Relaxed structures from a DFT study of these cases:
- a Zn vacancy near the interface of amorphous HfO2 on amorphous InGaZn4O7
- a Zn vacancy with added H near the interface of amorphous HfO2 on amorphous InGaZn4O7

They can include metastable forms and reference structures, such as a clean host or a free molecule. Learned potentials proposed many of the starting structures, and made any amorphous part.

A periodic cell (Ga11HHf40In11O157Zn43, net moment 1 μB), relaxed in r2SCAN:
263
Lattice="11 0 0 0 11 0 0 0 26.5684" pbc="T T T"
O 4.396 8.602 0.137
O 10.95 7.106 0.553
O 2.952 6.47 0.674
In 1.44 2.511 0.854
O 6.759 8.953 0.935
O 9.715 9.479 0.882
Zn 7.339 7.094 1.115
Zn 0.144 10.776 1.051
O 6.166 5.536 1.317
Zn 5.896 1.782 1.448
O 1.88 9.966 1.4
O 1.278 4.474 1.488
Zn 2.874 8.359 1.469
O 5.171 10.973 1.51
In 7.988 10.485 1.607
O 10.835 1.561 2.021
Zn 4.42 6 1.993
Zn 3.322 0.061 2.134
Zn 10.162 7.91 2.19
O 7.777 1.428 2.303
O 2.606 1.849 2.48
Zn 5.533 9.128 2.534
O 5.356 3.242 2.561
O 8.867 4.103 2.691
Zn 6.896 4.349 2.709
Ga 9.276 2.34 2.788
O 8.417 7.244 2.763
O 4.234 7.785 2.894
Zn 1.453 5.168 3.239
O 3.441 5.406 3.624
O 0.102 6.507 3.649
O 7.041 9.953 3.595
Zn 0.963 1.835 3.717
In 3.712 3.203 3.758
O 10.258 9.165 3.919
O 3.988 10.562 3.984
In 9.009 5.716 4.112
Zn 5.778 0.225 4.399
O 9.944 1.851 4.517
O 1.695 3.516 4.456
Zn 8.224 8.749 4.536
O 7.043 4.879 4.626
Ga 3.596 7.025 4.64
O 2.184 8.352 4.566
Ga 0.399 7.944 4.78
Zn 10.165 10.917 4.775
O 5.024 2.042 5.018
O 1.27 0.297 5.081
Ga 2.739 10.03 5.157
Zn 6.362 3.345 5.488
O 8.238 7.186 5.643
O 5.027 7.391 5.748
O 10.015 4.952 5.836
Zn 1.012 4.688 5.939
Zn 9.536 3.064 6.093
Zn 6.477 6.128 6.102
O 8.897 10.329 6.123
O 2.368 6.092 6.246
O 6.012 10.848 6.406
Ga 1.17 1.355 6.636
O 0.11 7.91 6.586
O 7.752 2.41 6.699
Zn 4.688 1.329 6.78
Zn 5.361 8.986 6.797
Ga 7.715 0.498 6.918
O 0.42 2.984 6.929
O 5.248 4.447 6.855
O 3.288 9.512 6.878
In 9.392 6.566 7.308
O 2.852 1.161 7.365
Zn 3.642 5.279 7.506
Zn 1.979 7.691 7.544
Zn 10.242 9.503 7.483
O 0.096 0.271 7.675
O 7.479 5.576 7.953
In 6.482 3.708 8.438
O 6.323 8.429 8.446
Ga 2.668 10.509 8.445
O 5.21 2.012 8.539
O 7.785 0.319 8.737
O 10.512 5.447 8.685
O 9.35 8.254 8.693
Zn 0.509 3.804 8.761
O 3.442 6.932 8.84
O 2.483 4.158 8.901
O 1.497 9.119 8.869
Zn 3.278 2.396 9.213
Ga 0.185 0.833 9.441
Zn 4.572 8.413 9.505
Zn 5.807 0.496 9.576
In 6.627 6.526 9.629
O 4.185 10.316 9.592
O 2.005 0.83 9.784
O 10.503 2.471 9.818
In 7.905 9.375 9.771
O 5.207 4.94 10.012
O 10.179 10.634 10.343
Zn 8.264 1.472 10.385
O 7.294 3.19 10.41
In 3.104 5.597 10.438
Ga 10.145 5.988 10.374
In 0.431 8.944 10.683
O 8.319 6.154 10.874
O 5.838 7.947 10.943
O 0.559 6.939 11.011
O 4.009 2.144 11.062
O 6.968 10.992 11.056
Zn 5.495 3.433 11.343
In 3.324 0.043 11.515
Zn 8.371 4.316 11.637
O 10.354 4.58 11.642
O 8.888 8.836 11.568
Zn 10.744 2.681 11.774
O 1.603 10.022 12.045
O 2.271 4.613 12.091
O 9.079 1.592 12.248
O 3.619 6.893 12.234
Zn 9.401 10.615 12.187
Zn 2.712 2.702 12.422
H 2.735 7.204 12.616
Zn 8.218 7.391 12.58
O 4.732 9.857 12.617
Ga 5.083 8.019 12.679
Zn 0.563 5.64 12.861
Zn 6.46 10.786 12.9
O 0.983 1.942 13.02
O 5.149 4.032 13.172
O 3.666 1.01 13.49
O 6.483 7.034 13.463
O 8.178 4.123 13.567
Zn 3.49 5.115 13.64
O 1.482 7.236 13.638
Zn 1.034 10.964 13.722
O 6.543 1.62 13.759
Ga 8.273 2.284 13.816
O 9.563 6.712 13.849
O 10.21 10.026 13.854
Zn 6.479 5.092 14.018
Zn 10.816 8.175 14.158
O 7.165 9.596 14.284
O 2.982 3.25 14.416
O 10.959 4.357 14.615
Zn 4.078 10.324 14.583
Hf 4.842 2.28 14.682
O 4.506 8.289 14.683
Hf 1.14 2.796 15.01
O 2.189 9.856 14.958
O 9.291 1.544 15.151
Hf 9.319 5.309 15.319
Hf 2.518 7.781 15.324
Hf 8.755 10.345 15.35
O 3.124 5.835 15.434
Hf 6.523 7.866 15.53
O 7.289 5.925 15.627
O 0.933 0.979 15.676
O 4.789 0.719 16.003
O 5.156 3.817 16.014
O 0.608 7.932 16.061
O 8.46 8.373 16.124
O 8.244 3.804 16.24
O 7.557 0.47 16.555
O 10.261 10.026 16.602
O 1.881 3.404 16.839
Hf 1.318 10.339 16.88
O 5.362 6.562 17.007
O 5.855 9.115 16.996
Hf 3.436 4.718 17.109
O 9.827 6.046 17.132
Hf 8.767 2.088 17.186
O 2.867 8.76 17.182
Hf 6.635 4.727 17.371
Hf 10.106 8.057 17.419
Hf 5.856 0.076 17.66
O 1.986 0.73 18.109
O 10.274 3.53 18.065
Hf 4.444 7.941 18.165
O 10.159 1.04 18.3
O 7.258 2.837 18.302
O 2.993 6.232 18.372
Hf 0.931 2.331 18.52
O 4.908 4.257 18.494
O 0.345 9.387 18.62
O 7.693 5.825 18.758
O 8.775 8.647 18.921
O 7.477 0.241 19.023
O 4.712 9.888 18.955
O 5.101 1.491 19.212
Hf 9.585 5.121 19.185
O 2.312 3.786 19.292
O 0.301 6.832 19.345
Hf 9.359 10.599 19.556
O 5.623 7.426 19.819
Hf 4.193 3.224 20.082
Hf 1.848 5.662 20.119
Hf 7.205 1.97 20.282
Hf 7.66 7.665 20.276
O 8.646 3.624 20.363
Hf 1.06 8.753 20.357
O 0.622 1.984 20.522
O 2.391 10.296 20.572
Hf 4.353 10.957 20.559
O 10.94 4.663 20.749
O 2.735 7.569 20.671
O 8.971 1.108 20.843
O 8.973 6.386 20.961
O 10.873 10.325 21.046
O 5.908 3.39 21.113
O 3.335 1.656 21.19
O 3.616 5.024 21.204
O 8.346 9.501 21.29
O 6.163 0.509 21.432
Hf 9.998 2.728 21.566
Hf 4.695 7.346 21.656
Hf 1.58 0.703 21.836
O 4.713 9.421 21.888
O 10.964 7.967 22.059
O 6.711 7.96 22.151
O 1.411 5.913 22.327
Hf 10.23 5.888 22.481
O 5.78 5.859 22.645
O 7.892 2.528 22.693
Hf 6.608 10.012 22.69
Hf 9.897 9.836 22.845
O 10.844 1.147 22.952
O 1.775 3.256 22.979
Hf 6.548 4.036 22.966
O 1.618 9.722 23.024
O 10.33 3.922 23.204
Hf 2.992 4.691 23.154
O 3.585 7.232 23.368
Hf 1.56 7.704 23.445
O 8.296 5.44 23.486
O 4.643 3.465 23.638
O 8.293 10.858 23.563
O 2.36 0.983 23.796
O 8.855 8.222 23.764
Hf 7.11 7.062 24.092
O 5.74 0.596 24.236
Hf 0.569 2.46 24.48
O 10.983 6.713 24.478
O 6.075 8.878 24.5
Hf 7.754 1.46 24.661
Hf 4.061 1.862 24.844
O 10.768 9.667 24.754
Zn 9.144 4.1 24.877
O 2.48 5.641 24.887
O 7.18 3.54 24.992
Hf 1.836 10.415 25.029
O 9.543 2.109 25.113
O 5.603 6.095 25.255
O 2.16 8.392 25.27
Hf 3.91 7.139 25.488
O 2.422 2.881 25.615
Hf 9.855 8.081 25.646
O 0.004 4.087 25.741
O 3.677 0.012 25.757
O 8.176 7.008 25.913
O 0.801 0.879 26.047
Hf 5.569 10.16 26.066
O 7.313 0.34 26.313
Zn 5.918 4.398 26.274
O 5.153 2.59 26.373
Hf 1.097 5.635 26.416

A periodic cell (Ga11HHf40In11O157Zn43, net moment 1 μB), relaxed in r2SCAN:
263
Lattice="11 0 0 0 11 0 0 0 26.5684" pbc="T T T"
O 4.383 8.599 0.115
O 2.94 6.47 0.65
O 10.937 7.113 0.556
In 1.482 2.519 0.836
O 6.759 8.97 0.929
O 9.713 9.495 0.894
Zn 7.339 7.115 1.129
Zn 0.149 10.789 1.066
O 6.173 5.553 1.323
Zn 5.898 1.798 1.435
Zn 2.867 8.368 1.443
O 1.283 4.479 1.468
O 1.862 9.965 1.477
O 5.172 10.981 1.52
In 7.984 10.514 1.592
O 10.864 1.584 2.029
Zn 4.424 6.031 1.97
Zn 3.326 0.066 2.142
Zn 10.166 7.934 2.19
O 7.807 1.45 2.313
O 2.639 1.874 2.467
Zn 5.539 9.156 2.533
O 5.418 3.246 2.595
O 8.908 4.134 2.709
Zn 6.934 4.383 2.713
Ga 9.305 2.367 2.791
O 8.427 7.265 2.798
O 4.238 7.811 2.877
Zn 1.477 5.185 3.211
O 3.457 5.433 3.615
O 7.055 9.971 3.592
Zn 0.996 1.856 3.705
In 3.748 3.227 3.744
O 0.129 6.523 3.66
O 10.272 9.193 3.923
O 4.009 10.601 3.997
In 9.052 5.734 4.147
Zn 5.803 0.268 4.383
O 1.729 3.539 4.446
O 9.975 1.894 4.534
Zn 8.23 8.729 4.492
O 7.095 4.914 4.639
Ga 3.633 7.056 4.622
O 2.209 8.374 4.581
Ga 0.421 7.976 4.772
Zn 10.168 10.954 4.757
O 5.051 2.088 5.043
O 1.292 0.324 5.082
Ga 2.761 10.056 5.162
Zn 6.388 3.39 5.492
O 8.289 7.225 5.696
O 5.073 7.414 5.719
Zn 1.073 4.734 5.918
O 10.066 5 5.891
Zn 9.59 3.102 6.119
Zn 6.544 6.171 6.121
O 8.919 10.384 6.13
O 2.423 6.122 6.278
O 6.032 10.869 6.382
Ga 1.211 1.414 6.614
O 0.126 7.955 6.581
O 7.793 2.446 6.737
Zn 4.723 1.343 6.788
Zn 5.399 9.009 6.759
Ga 7.718 0.523 6.932
O 0.501 3.058 6.945
O 5.364 4.535 6.894
O 3.323 9.521 6.879
O 2.883 1.173 7.353
In 9.481 6.626 7.362
Zn 10.277 9.591 7.42
Zn 3.731 5.337 7.531
Zn 2.02 7.714 7.549
O 0.086 0.386 7.661
O 7.634 5.583 8.014
In 6.596 3.701 8.438
O 6.382 8.389 8.389
Ga 2.685 10.53 8.422
O 5.243 2.053 8.537
O 7.683 0.305 8.743
Zn 0.682 3.957 8.739
O 10.719 5.641 8.776
O 9.483 8.412 8.79
O 1.452 9.183 8.798
O 2.637 4.221 8.94
O 3.509 6.971 8.87
Zn 3.34 2.421 9.224
Ga 0.216 1.001 9.4
Zn 4.661 8.428 9.477
Zn 5.774 0.558 9.646
O 4.188 10.309 9.59
In 6.715 6.518 9.653
O 2.032 0.865 9.762
O 10.678 2.674 9.81
In 7.824 9.387 9.793
O 5.356 4.916 10.027
O 10.041 10.957 10.318
Zn 8.307 1.381 10.417
O 7.387 3.138 10.418
In 0.132 9.092 10.441
In 3.288 5.631 10.514
Ga 10.268 5.966 10.496
O 8.428 6.163 10.902
O 6.023 8.072 10.917
O 0.646 7.131 11.026
O 4.08 2.08 11.067
O 6.965 10.986 11.103
Zn 5.577 3.377 11.353
O 9.049 8.889 11.515
In 3.227 10.96 11.476
Zn 8.427 4.29 11.642
O 10.425 4.609 11.746
Zn 10.781 2.674 11.762
O 1.42 10.029 11.901
H 0.975 7.23 11.996
O 2.281 4.562 12.084
O 3.911 6.66 12.248
O 9.113 1.635 12.304
Zn 9.452 10.677 12.251
Zn 2.746 2.683 12.356
Zn 8.296 7.454 12.548
Ga 5.117 7.97 12.645
O 4.691 9.852 12.609
Zn 6.45 10.764 12.94
O 1.025 1.896 12.978
Zn 0.659 5.322 13.14
O 5.206 3.959 13.194
O 6.59 7.074 13.434
O 3.674 0.941 13.486
Zn 3.588 5.17 13.543
O 1.32 7.142 13.507
O 8.189 4.104 13.562
Zn 1.006 10.879 13.663
O 6.574 1.585 13.805
Ga 8.297 2.272 13.878
Zn 6.508 5.144 13.918
O 9.495 6.67 13.884
O 10.176 9.985 13.905
Zn 10.734 8.114 14.214
O 7.191 9.598 14.319
O 3.014 3.088 14.35
O 4.548 8.223 14.644
Zn 4.106 10.236 14.64
Hf 4.891 2.282 14.721
O 10.938 4.242 14.658
O 2.188 9.76 14.815
Hf 1.152 2.666 15.002
Hf 2.508 7.7 15.133
O 9.328 1.527 15.207
Hf 9.264 5.254 15.307
O 3.06 5.741 15.373
Hf 8.784 10.29 15.443
Hf 6.555 7.851 15.527
O 0.968 0.848 15.604
O 7.247 5.89 15.615
O 4.784 0.653 15.98
O 0.649 7.835 16.02
O 5.102 3.767 16.053
O 8.17 3.754 16.216
O 8.484 8.334 16.157
O 7.565 0.439 16.602
O 10.329 9.936 16.668
O 1.892 3.318 16.789
Hf 1.385 10.223 16.836
O 5.321 6.52 16.989
O 2.941 8.702 16.989
O 5.88 9.081 17.015
Hf 3.383 4.71 17.127
O 9.783 5.981 17.091
Hf 8.746 2.086 17.218
Hf 6.6 4.722 17.375
Hf 10.211 7.948 17.478
Hf 5.829 0.047 17.671
O 1.944 0.669 18.068
O 10.255 3.485 18.05
Hf 4.417 7.911 18.123
O 10.121 0.99 18.316
O 7.236 2.84 18.327
O 2.946 6.247 18.374
Hf 0.901 2.272 18.512
O 4.872 4.278 18.496
O 0.609 9.178 18.569
O 7.67 5.83 18.732
O 8.862 8.625 18.945
O 4.62 9.886 18.923
O 7.397 0.221 19.07
O 5.067 1.493 19.197
O 2.273 3.796 19.223
Hf 9.564 5.105 19.17
O 0.17 6.665 19.211
Hf 9.262 10.608 19.592
O 5.595 7.433 19.806
Hf 4.159 3.239 20.078
Hf 1.772 5.644 20.113
Hf 7.164 1.997 20.322
Hf 7.642 7.664 20.261
O 8.62 3.626 20.375
Hf 1.095 8.838 20.425
O 0.59 1.99 20.504
Hf 4.343 10.977 20.549
O 2.379 10.355 20.623
O 2.668 7.542 20.703
O 10.901 4.645 20.766
O 8.928 1.125 20.86
O 8.929 6.374 20.949
O 10.819 10.342 21.012
O 5.865 3.419 21.112
O 3.323 1.684 21.174
O 3.521 4.96 21.218
O 8.295 9.509 21.282
O 6.121 0.532 21.457
Hf 9.972 2.745 21.574
Hf 4.674 7.346 21.657
Hf 1.567 0.782 21.871
O 4.707 9.421 21.852
O 10.934 7.938 22.036
O 6.694 7.947 22.146
O 1.362 5.874 22.34
Hf 10.161 5.892 22.492
O 5.718 5.862 22.641
O 7.826 2.536 22.678
Hf 6.592 10.006 22.683
O 1.663 3.137 22.896
Hf 9.899 9.848 22.858
O 10.804 1.129 22.962
Hf 6.496 4.051 22.992
O 1.503 9.707 22.999
Hf 2.873 4.582 23.147
O 10.262 3.926 23.224
O 3.569 7.318 23.367
Hf 1.534 7.671 23.437
O 8.245 5.468 23.469
O 8.271 10.865 23.549
O 4.578 3.451 23.628
O 2.396 0.932 23.784
O 8.843 8.235 23.764
Hf 7.089 7.072 24.098
O 5.703 0.604 24.261
Hf 0.469 2.459 24.51
O 10.948 6.72 24.484
O 6.066 8.899 24.491
Hf 7.731 1.479 24.646
O 2.435 5.666 24.834
O 10.724 9.706 24.782
Hf 4.052 1.854 24.873
Zn 9.089 4.133 24.918
O 7.137 3.549 24.989
Hf 1.807 10.412 25.01
O 9.508 2.086 25.138
O 5.584 6.102 25.253
O 2.114 8.398 25.267
O 2.351 2.926 25.533
Hf 3.892 7.144 25.46
O 10.945 4.114 25.746
Hf 9.836 8.096 25.651
O 3.637 0.01 25.797
O 8.164 7.019 25.917
O 0.806 0.886 26.057
Hf 5.548 10.172 26.07
O 7.277 0.378 26.321
Zn 5.883 4.394 26.289
O 5.048 2.614 26.413
Hf 1.073 5.645 26.397

A periodic cell (Ga11HHf40In11O157Zn43, charge -1), relaxed in r2SCAN:
263
Lattice="11 0 0 0 11 0 0 0 26.5684" pbc="T T T"
O 4.375 8.6 0.141
O 10.943 7.093 0.539
O 2.945 6.462 0.668
In 1.462 2.488 0.857
O 6.757 8.95 0.923
O 9.715 9.473 0.871
Zn 7.332 7.09 1.107
Zn 0.158 10.758 1.063
O 6.169 5.526 1.322
Zn 5.894 1.776 1.433
O 1.281 4.456 1.481
Zn 2.866 8.346 1.477
O 1.856 9.938 1.527
O 5.161 10.964 1.514
In 7.986 10.488 1.581
O 10.859 1.55 2.033
Zn 4.426 6.012 1.985
Zn 3.324 0.046 2.163
Zn 10.18 7.91 2.172
O 7.802 1.423 2.302
O 2.624 1.845 2.491
Zn 5.528 9.132 2.526
O 5.406 3.21 2.605
O 8.9 4.104 2.672
Zn 6.923 4.348 2.705
Ga 9.299 2.339 2.779
O 8.432 7.243 2.762
O 4.236 7.782 2.9
Zn 1.473 5.165 3.224
O 3.458 5.401 3.621
O 0.131 6.524 3.624
O 7.052 9.952 3.582
Zn 0.983 1.835 3.734
In 3.738 3.201 3.762
O 10.272 9.179 3.906
O 4.014 10.556 4.005
In 9.051 5.702 4.105
Zn 5.803 0.233 4.405
O 1.721 3.524 4.447
Zn 8.222 8.687 4.44
O 9.966 1.861 4.518
O 7.099 4.865 4.627
O 2.208 8.338 4.614
Ga 3.625 7.001 4.663
Ga 0.409 7.957 4.764
Zn 10.156 10.928 4.754
O 1.3 0.296 5.113
O 5.022 2.035 5.053
Ga 2.764 10.023 5.173
Zn 6.36 3.351 5.482
O 8.301 7.194 5.629
O 5.087 7.397 5.713
O 10.088 4.958 5.817
Zn 1.094 4.701 5.944
Zn 9.579 3.08 6.098
Zn 6.527 6.124 6.106
O 8.937 10.368 6.147
O 2.46 6.08 6.296
O 6.042 10.854 6.4
O 0.12 7.916 6.573
Ga 1.204 1.345 6.668
O 7.791 2.415 6.724
Zn 4.693 1.308 6.81
O 5.301 4.464 6.846
Zn 5.402 8.991 6.757
O 0.48 2.993 6.914
O 3.33 9.525 6.896
Ga 7.733 0.5 6.953
In 9.459 6.571 7.297
Zn 10.269 9.547 7.436
O 2.862 1.169 7.463
Zn 2.047 7.707 7.508
O 0.108 0.317 7.728
Zn 3.745 5.287 7.672
O 7.59 5.569 7.887
In 6.576 3.671 8.405
O 6.37 8.371 8.362
O 5.246 2.002 8.544
Ga 2.702 10.482 8.498
Zn 0.616 3.805 8.729
O 10.528 5.394 8.663
O 7.76 0.268 8.768
O 9.46 8.325 8.765
O 1.464 9.121 8.811
O 3.459 6.974 8.885
O 2.529 4.225 8.998
Zn 3.337 2.448 9.259
Ga 0.254 0.865 9.492
Zn 4.675 8.382 9.498
Zn 5.82 0.516 9.63
In 6.694 6.459 9.575
O 4.233 10.275 9.613
O 5.359 4.874 9.818
In 7.814 9.31 9.813
O 2.056 0.747 9.902
O 10.667 2.531 9.862
Zn 8.281 1.402 10.429
O 7.366 3.13 10.402
Ga 10.206 5.822 10.389
In 0.096 8.814 10.405
O 10.18 10.739 10.392
In 2.717 5.874 10.55
O 8.386 6.102 10.848
O 0.68 6.856 10.82
O 6.108 8.012 10.874
O 4.048 2.147 11.071
O 7.001 10.94 11.11
Zn 5.482 3.529 11.264
O 9.053 8.77 11.522
In 3.357 0.016 11.552
Zn 8.359 4.263 11.663
O 10.347 4.562 11.747
Zn 10.787 2.677 11.823
O 1.571 9.76 11.953
O 2.143 4.607 12.145
O 3.875 6.67 12.14
Zn 9.404 10.604 12.202
O 9.113 1.597 12.278
Zn 2.737 2.735 12.412
Zn 8.258 7.34 12.527
H 1.786 8.954 12.473
O 4.716 9.735 12.544
Ga 5.126 7.92 12.557
Zn 6.382 10.75 12.935
Zn 0.559 5.632 13.01
O 1.023 1.885 13.052
O 5.183 3.984 13.136
O 6.537 7.033 13.442
O 3.731 0.95 13.471
Zn 3.554 5.219 13.486
O 8.174 4.108 13.599
O 1.392 7.373 13.56
O 6.566 1.572 13.782
Ga 8.276 2.266 13.835
Zn 0.942 0.058 13.855
O 9.562 6.686 13.851
O 10.197 10.055 13.869
Zn 6.459 5.083 14.023
Zn 10.737 8.19 14.233
O 7.178 9.586 14.294
O 3.018 3.26 14.408
Hf 4.847 2.264 14.646
Zn 4.083 10.303 14.624
O 10.972 4.37 14.659
O 4.518 8.294 14.71
O 2.134 9.887 14.904
Hf 1.208 2.848 15.047
O 9.281 1.529 15.182
Hf 2.5 7.79 15.207
Hf 9.294 5.303 15.339
O 3.088 5.852 15.328
Hf 8.748 10.333 15.389
Hf 6.512 7.873 15.504
O 7.272 5.931 15.638
O 0.951 1.046 15.754
O 4.791 0.731 16.027
O 5.193 3.831 15.968
O 0.626 7.848 16.072
O 8.477 8.362 16.127
O 8.236 3.799 16.254
O 7.565 0.443 16.598
O 10.318 9.993 16.57
O 1.924 3.459 16.87
Hf 1.354 10.342 16.909
Hf 3.482 4.797 17.016
O 5.284 6.512 16.987
O 5.875 9.086 17.019
O 2.875 8.79 17.11
Hf 8.768 2.086 17.201
O 9.797 6.03 17.152
Hf 6.62 4.705 17.372
Hf 10.145 8.036 17.434
Hf 5.838 0.068 17.672
O 2.003 0.737 18.144
O 10.264 3.515 18.073
Hf 4.409 7.936 18.135
O 10.145 1.012 18.301
O 7.243 2.825 18.308
O 2.964 6.229 18.353
Hf 0.931 2.338 18.524
O 4.873 4.238 18.463
O 0.392 9.371 18.608
O 7.657 5.825 18.755
O 8.79 8.648 18.922
O 4.662 9.889 18.937
O 7.437 0.228 19.057
O 5.085 1.488 19.218
Hf 9.552 5.123 19.188
O 0.266 6.827 19.325
O 2.253 3.764 19.373
Hf 9.323 10.605 19.568
O 5.593 7.435 19.801
Hf 4.165 3.226 20.065
Hf 1.816 5.656 20.113
Hf 7.171 1.969 20.306
Hf 7.633 7.675 20.26
O 8.619 3.625 20.364
Hf 1.042 8.757 20.373
O 0.581 1.976 20.516
O 2.364 10.3 20.576
Hf 4.325 10.955 20.553
O 2.705 7.568 20.662
O 10.901 4.671 20.755
O 8.944 1.109 20.851
O 8.946 6.396 20.941
O 10.839 10.321 21.041
O 5.872 3.399 21.111
O 3.312 1.656 21.18
O 3.599 5.045 21.198
O 8.31 9.499 21.289
O 6.124 0.51 21.448
Hf 9.971 2.732 21.569
Hf 4.668 7.327 21.645
Hf 1.557 0.716 21.831
O 4.688 9.412 21.87
O 6.683 7.947 22.143
O 10.931 7.96 22.06
O 1.386 5.91 22.32
Hf 10.189 5.884 22.475
O 7.85 2.52 22.674
O 5.734 5.854 22.659
Hf 6.569 10.005 22.695
Hf 9.861 9.841 22.842
O 10.819 1.139 22.948
O 1.735 3.247 22.962
Hf 6.524 4.037 22.976
O 1.597 9.71 23.003
Hf 2.958 4.674 23.141
O 10.29 3.921 23.209
O 8.261 5.459 23.448
O 3.56 7.253 23.362
Hf 1.532 7.693 23.443
O 4.61 3.458 23.638
O 8.257 10.857 23.556
O 2.343 0.98 23.784
O 8.821 8.231 23.769
Hf 7.083 7.053 24.086
O 5.704 0.583 24.248
Hf 0.526 2.458 24.484
O 10.954 6.706 24.47
O 6.038 8.87 24.5
Hf 7.745 1.478 24.654
O 10.747 9.661 24.739
Hf 4.045 1.863 24.86
Zn 9.12 4.116 24.9
O 2.457 5.647 24.871
O 7.16 3.549 24.98
Hf 1.813 10.415 24.994
O 9.53 2.074 25.111
O 5.581 6.098 25.265
O 2.132 8.396 25.27
Hf 3.892 7.146 25.478
O 2.376 2.889 25.597
Hf 9.837 8.072 25.635
O 10.966 4.092 25.743
O 3.639 0.001 25.766
O 8.169 6.986 25.906
O 0.801 0.856 26.059
Hf 5.543 10.165 26.064
O 7.278 0.36 26.315
Zn 5.891 4.381 26.272
O 5.081 2.588 26.393
Hf 1.085 5.617 26.409
